Relaxed structures: amorphous Si oxynitride with 53% N

A learned potential made each cell by melting and quenching, and DFT then relaxed it at 0 K.

A cell of the glass, with its volume free (N32O28Si38), relaxed in r2SCAN+rVV10:
98
Lattice="10.5769 0 0 0 10.5769 0 0 0 10.5769" pbc="T T T"
O 7.033 2.266 0.253
N 1.429 3.663 0.406
O 0.06 7.133 0.353
Si 3.044 4.038 0.529
Si 4.855 10.026 0.475
N 0.172 1.17 0.594
Si 1.431 0.056 0.93
O 6.2 5.808 1.031
O 8.039 0.226 1.213
Si 10.553 2.804 1.178
O 4.28 8.706 1.285
Si 8.269 9.229 1.296
N 5.324 0.649 1.618
Si 6.938 1.331 1.604
O 2.654 0.918 1.69
Si 0.338 8.016 1.671
N 1.634 9.124 1.779
O 9.702 9.021 1.961
O 3.281 4.32 2.125
O 8.059 4.79 2.343
O 7.211 8.678 2.38
Si 6.557 5.357 2.532
Si 3.137 8.737 2.492
Si 3.962 0.862 2.704
N 10.137 3.016 2.729
O 0.336 6.849 2.776
N 7.351 2.146 3.085
Si 8.668 3.506 3.213
O 2.875 7.3 3.206
N 5.682 4.197 3.337
O 6.138 6.642 3.426
Si 4.017 3.963 3.521
N 4.284 2.213 3.642
N 3.759 9.929 3.586
Si 7.012 7.932 3.801
Si 1.445 6.872 3.918
Si 5.988 2.651 3.985
O 1.538 5.371 4.48
N 8.367 7.236 4.572
O 8.504 4.218 4.718
O 6.123 8.908 4.758
Si 4.602 9.41 5.011
N 3.885 4.703 5.12
N 0.891 8.013 5.127
Si 8.229 5.66 5.442
Si 9.736 7.759 5.526
O 3.676 8.171 5.612
N 5.95 2.779 5.741
O 1.745 1.173 5.921
Si 2.353 5.041 5.861
N 4.648 0.181 6.114
Si 5.343 4.396 6.085
O 6.679 5.41 6.09
O 9.327 9.136 6.3
O 9.947 2.335 6.362
N 9.621 6.202 6.35
Si 2.201 8.072 6.363
O 1.671 3.734 6.52
N 7.583 0.759 6.633
Si 2.993 0.42 6.683
Si 5.928 1.312 6.684
Si 0.96 2.319 6.802
N 1.928 6.389 6.96
Si 8.819 1.74 7.347
N 2.34 9.525 7.339
Si 8.386 9.941 7.332
O 4.49 4.46 7.517
Si 0.273 6.133 7.552
O 3.256 1.553 7.806
O 7.29 8.894 7.917
O 8.172 3.044 8.29
N 9.334 0.424 8.383
N 5.736 1.715 8.411
N 0.833 2.087 8.53
N 0.034 4.737 8.487
O 10.344 7.428 8.469
Si 4.149 1.489 9.149
Si 4.589 4.245 9.122
Si 2.572 9.441 9.074
Si 9.109 4.39 9.239
Si 6.786 2.705 9.321
Si 0.137 0.742 9.434
N 6.264 4.307 9.382
N 5.82 7.099 9.446
N 2.937 7.898 9.445
Si 6.856 8.484 9.417
Si 0.652 3.483 9.494
N 8.382 5.858 9.638
Si 4.129 6.946 9.791
Si 9.472 7.229 9.835
N 1.197 10.049 9.843
N 3.801 10.544 9.803
N 3.929 2.926 10.028
N 3.745 5.345 10.13
Si 6.729 5.76 10.089
O 6.174 9.679 10.217
N 9.661 3.337 10.361
N 8.301 8.371 10.351

A cell of the glass, with its volume free (N32O28Si38), relaxed in r2SCAN+rVV10:
98
Lattice="10.443 0 0 0 10.443 0 0 0 10.443" pbc="T T T"
Si 8.076 1.931 0.004
O 2.481 2.513 0.057
O 10.416 6.548 0.061
Si 0.342 9.414 0.251
Si 1.613 3.831 0.39
N 9.157 8.765 0.352
O 8.045 6.068 0.655
N 4.304 8.278 0.674
O 1.759 8.765 0.733
Si 3.175 9.59 0.727
O 0.431 0.404 1.009
Si 9.2 7.138 0.96
N 2.696 4.999 1.085
Si 4.402 4.456 1.234
Si 7.547 4.643 1.242
O 6.468 7.655 1.496
O 5.572 0.653 1.573
N 8.758 1.779 1.581
N 0.785 3.523 1.876
N 5.992 4.762 2.048
O 3.116 0.135 2.064
Si 5.012 7.882 2.199
Si 9.862 0.666 2.282
Si 9.706 3.005 2.492
Si 2.152 4.334 2.58
N 8.65 4.327 2.645
N 9.524 7.03 2.647
Si 4.574 0.353 2.819
N 3.697 3.614 2.804
O 9.699 9.654 2.897
N 4.832 9.193 3.238
N 4.7 6.735 3.498
N 10.129 1.726 3.644
Si 5.896 5.462 3.631
Si 8.922 5.711 3.587
Si 9.941 8.304 3.695
O 1.62 5.168 3.809
N 7.37 6.278 4.046
N 4.891 1.395 4.13
Si 4.405 3.095 4.213
N 1.097 7.881 4.168
Si 4.624 8.157 4.517
N 5.564 4.256 4.847
Si 1.117 6.276 4.828
O 1.393 0.03 4.858
N 9.892 5.795 5.115
Si 7.472 7.596 5.079
N 8.877 8.539 5.097
Si 0.282 1.218 5.185
O 6.087 8.342 5.229
Si 1.726 8.951 5.335
N 3.418 8.627 5.609
O 3.63 2.676 5.688
O 1.093 2.463 5.826
O 8.079 4.186 5.845
Si 4.824 1.458 5.874
O 2.262 6.254 5.961
Si 6.527 3.782 6.246
O 6.191 2.183 6.372
N 9.689 0.567 6.511
Si 8.872 5.478 6.462
O 7.547 6.753 6.588
Si 9.465 9.276 6.606
N 0.679 8.649 6.685
O 4.481 0.236 6.813
Si 2.078 2.625 7.143
Si 4.135 9.132 7.088
O 1.96 4.211 7.406
Si 2.586 5.676 7.448
O 5.528 8.485 7.498
O 4.172 5.729 7.779
N 6.612 4.401 7.871
Si 6.925 7.752 7.883
N 8.325 8.816 7.936
O 3.476 2.238 8.011
O 9.039 2.827 7.973
Si 9.883 1.41 8.077
N 9.265 5.411 8.121
Si 1.44 8.299 8.157
O 2.989 8.807 8.17
N 1.188 1.578 8.31
N 1.505 6.602 8.44
Si 8.182 4.067 8.637
Si 5.411 5.256 8.837
Si 0.215 5.722 9.139
O 0.589 9.322 9.092
N 6.285 6.83 9.192
Si 2.719 1.514 9.267
N 8.906 0.751 9.393
Si 8.25 9.605 9.521
O 0.639 4.237 9.629
N 3.797 0.278 9.937
N 6.546 9.519 9.936
O 6.502 1.676 9.982
N 4.958 4.411 10.139
N 8.075 3.667 10.31
Si 5.532 0.452 10.391
Si 5.886 7.993 10.413

A cell of the glass, with its volume free (N32O28Si38), relaxed in r2SCAN+rVV10:
98
Lattice="10.5539 0 0 0 10.5539 0 0 0 10.5539" pbc="T T T"
O 8.14 2.502 0.058
Si 5.791 4.963 0.131
Si 9.915 8.469 0.118
N 8.471 9.376 0.188
O 0.155 2.635 0.332
Si 2.025 9.917 0.256
Si 0.642 6.437 0.77
O 7.205 4.871 0.906
Si 9.307 2.442 1.2
N 6.606 0.081 1.273
O 4.862 5.695 1.297
Si 2.92 1.357 1.421
N 0.959 4.855 1.396
N 0.094 7.848 1.661
Si 8.233 10.209 1.651
N 2.187 10.376 1.871
N 9.236 0.96 2.131
O 6.591 2.623 2.231
Si 7.31 4.052 2.299
Si 5.947 1.156 2.397
N 8.989 3.691 2.425
N 4.301 1.473 2.457
N 2.136 2.545 2.592
Si 1.805 4.225 2.778
Si 4.774 5.516 2.924
O 8.153 9.194 2.917
O 3.286 4.896 3.135
Si 0.349 8.339 3.321
O 4.429 9.319 3.289
Si 2.804 9.732 3.305
N 6.303 4.918 3.494
O 0.212 9.949 3.595
N 2.039 8.199 3.691
O 6.449 0.536 3.818
Si 9.796 0.716 3.799
Si 3.277 1.882 3.816
O 4.486 6.88 3.934
Si 9.759 3.816 3.96
N 0.778 4.539 4.163
Si 7.475 9.91 4.237
O 10.137 2.224 4.329
O 2.745 0.432 4.388
O 10.158 7.396 4.412
Si 5.028 8.458 4.52
N 8.774 5.053 4.778
Si 2.926 7.282 4.795
N 8.788 0.013 5.032
Si 7.113 4.663 5.02
N 6.604 8.646 4.988
O 3.796 2.723 5.127
O 7.311 3.091 5.308
Si 9.518 6.404 5.54
O 2.451 6.01 5.575
N 3.837 8.372 5.737
Si 1.244 4.925 5.802
O 6.364 5.319 6.3
O 8.515 7.304 6.418
O 6.222 1.406 6.638
O 1.888 3.669 6.562
Si 7.272 8.297 6.553
Si 3.427 3.145 6.69
N 0.018 5.728 6.733
Si 8.991 0.124 6.769
Si 7.558 2.41 6.794
N 8.959 1.687 7.253
N 7.595 9.744 7.321
O 10.227 9.689 7.255
O 6.13 7.606 7.39
Si 3.681 8.882 7.359
Si 6.254 0.213 7.706
N 4.286 4.304 7.682
Si 5.942 4.743 7.8
N 2.332 9.896 7.862
N 4.708 10.129 7.883
N 3.478 2.07 8.022
N 7.043 3.441 8.114
N 1.289 7.557 8.267
Si 0.829 9.242 8.271
N 3.905 7.505 8.422
Si 0.231 6.193 8.476
Si 3.369 0.512 8.59
Si 5.536 7.43 8.871
Si 3.934 3.32 9.133
O 0.61 4.714 9.124
N 5.956 5.822 9.226
N 6.597 0.796 9.278
Si 2.593 7.507 9.447
Si 6.87 2.486 9.571
O 6.059 8.594 9.879
N 10.028 6.826 10.004
N 0.54 9.571 9.979
N 5.361 3.331 10.171
O 2.68 3.59 10.172
N 2.92 0.783 10.287
Si 6.853 9.962 10.283
Si 1.099 3.914 10.466
O 2.129 6.429 10.55
O 3.006 8.684 10.502

A cell of the glass, with its volume free (N32O28Si38), relaxed in r2SCAN+rVV10:
98
Lattice="10.5748 0 0 0 10.5748 0 0 0 10.5748" pbc="T T T"
Si 8.109 9.341 0.157
N 1.84 0.249 0.26
Si 9.357 3.248 0.362
O 4.184 7.098 0.353
O 9.452 8.49 0.369
N 3.96 9.712 0.434
O 3.892 2.174 0.455
Si 4.051 3.822 0.692
Si 5.04 8.439 0.656
N 1.504 7.733 0.835
Si 0.723 1.289 0.948
O 10.445 4.341 0.857
N 2.613 4.845 0.877
Si 2.283 9.359 1.07
Si 2.829 6.566 1.156
Si 10.346 7.69 1.519
N 8.588 2.436 1.64
O 1.447 2.546 1.701
Si 1.249 4.167 1.703
N 7.659 10.055 1.671
O 9.317 6.412 1.778
N 10.375 0.303 1.979
O 4.834 4.119 2.116
Si 8.733 0.772 2.162
O 5.577 8.479 2.162
N 3.23 6.811 2.805
N 2.122 9.561 2.788
Si 6.848 9.116 2.932
Si 8.151 3.393 3.004
N 7.413 4.975 3.031
Si 8.406 6.373 3.141
N 10.265 8.361 3.083
N 1.144 4.914 3.246
O 6.682 2.667 3.251
Si 0.45 9.887 3.3
Si 5.886 4.106 3.369
O 7.595 7.758 3.467
Si 2.786 8.259 3.696
N 8.751 0.877 3.857
Si 2.28 5.956 3.942
O 1.06 1.315 3.99
N 9.595 3.481 3.965
O 3.781 0.716 4.226
N 6.333 10.173 4.222
Si 10.096 1.91 4.349
O 9.528 6.17 4.418
O 4.086 8.695 4.549
Si 10.567 4.781 4.597
N 1.648 7.392 4.665
Si 2.462 1.345 4.942
Si 0.01 7.918 4.902
Si 4.721 10.127 4.877
Si 7.474 0.626 4.981
O 2.712 2.928 5.029
N 5.4 4.158 4.998
N 0.1 9.671 5.039
O 3.181 5.34 5.173
N 7.432 2.283 5.67
Si 3.917 3.712 5.801
N 10.151 1.749 5.996
N 0.784 4.841 6.039
Si 6.182 3.208 6.246
Si 0.302 0.24 6.308
N 2.026 0.482 6.337
O 4.752 10.29 6.479
N 8.051 0.073 6.57
N 4.758 2.326 6.56
Si 2.25 5.354 6.641
Si 8.638 1.742 6.709
N 10.249 7.561 6.653
N 3.629 4.521 7.361
O 2.299 6.74 7.432
Si 4.66 0.973 7.533
N 6.492 4.063 7.748
O 9.05 4.965 7.656
Si 1.043 7.665 7.81
O 6.45 8.841 7.835
Si 9.48 6.53 7.852
Si 1.961 0.026 8.01
Si 7.196 10.284 8.006
N 0.215 0.277 8.073
O 1.896 8.982 8.246
N 8.664 2.277 8.262
O 6.023 0.777 8.422
Si 8.076 3.899 8.443
Si 5.012 4.82 8.384
O 5.475 6.431 8.538
O 8.125 7.071 8.621
N 3.367 0.76 8.676
Si 6.61 7.526 8.718
O 0.134 6.829 8.916
Si 9.585 0.999 9.055
N 8.301 10.346 9.373
O 4.826 4.343 9.94
O 8.268 4.078 10.05
N 10.256 1.907 10.308
O 6.564 8.319 10.331
Si 3.447 0.717 10.393
